Relaxed point defects in FeGa2Ni5 (P4/mmm)

Each is one defect in a periodic cell, named by the atoms that it adds and removes. Nearby atoms may have rearranged, and its site needn't be the most stable one. Unless it was free, the lattice is the bulk crystal's, which may come from another functional.

One interstitial H atom (Fe8Ga16HNi40, net moment 32.6 μB), relaxed in r2SCAN with the lattice free:
65
Lattice="7.0838 0 0 7.0838 7.0838 0 -17.7094 -17.7094 14.4472" pbc="T T T"
Ni 1.76 -1.748 1.833
Ni 5.302 -1.748 1.831
Ni 5.302 1.794 1.833
Ni 8.844 1.794 1.837
Ga 3.532 0.022 1.956
Ga 7.072 0.022 1.956
Ga 7.072 3.566 1.956
Ga 10.615 3.566 1.956
Ni -1.782 -3.519 3.667
Ni 1.76 -3.519 3.668
Ni -0.011 -1.748 3.667
Ni 3.531 -1.748 3.667
Ni 1.76 0.022 3.668
Ni 5.302 0.023 3.667
Ni 3.531 1.794 3.668
Ni 7.072 1.794 3.668
Ni -1.782 -5.29 5.429
Ni 1.76 -5.29 5.429
Ga -0.01 -3.52 5.436
Ga 3.53 -3.52 5.436
Ni 1.76 -1.748 5.429
Ni 5.302 -1.748 5.426
Ga 3.53 0.023 5.436
Ga 7.073 0.023 5.436
Ni -5.324 -7.064 7.197
Ni -1.782 -7.063 7.194
Ni -3.551 -5.29 7.197
Ni -0.014 -5.29 7.197
Ni -1.782 -3.518 7.194
Ni 1.76 -3.517 7.197
Ni -0.013 -1.748 7.194
Ni 3.532 -1.748 7.194
Ni 1.76 -5.29 8.945
Ga -7.101 -10.597 8.958
Ga -3.547 -10.597 8.958
Ni -5.324 -8.832 8.969
Ni -1.782 -8.832 8.969
Ga -3.547 -7.067 8.958
Ga -0.017 -7.067 8.958
Ni -1.782 -5.29 8.969
Ni -10.608 -12.374 10.745
Ni -7.124 -12.374 10.745
Ni -8.866 -10.597 10.743
Ni -5.324 -10.574 10.745
Ni -7.101 -8.832 10.743
Ni -3.547 -8.832 10.743
Ni -5.324 -7.09 10.745
Ni -1.782 -7.067 10.743
H -5.324 -12.374 10.76
Ga -10.627 -14.155 12.467
Ga -7.105 -14.155 12.467
Ga -7.105 -10.593 12.467
Ga -3.543 -10.593 12.467
Ni -8.866 -12.374 12.587
Ni -5.324 -12.374 12.605
Ni -5.324 -8.832 12.587
Ni -1.782 -8.832 12.589
Fe -15.95 -17.686 14.441
Fe -12.408 -17.684 14.432
Fe -14.18 -15.916 14.441
Fe -10.636 -15.916 14.441
Fe -12.408 -14.147 14.432
Fe -8.866 -14.146 14.441
Fe -10.634 -12.374 14.432
Fe -7.097 -12.374 14.432
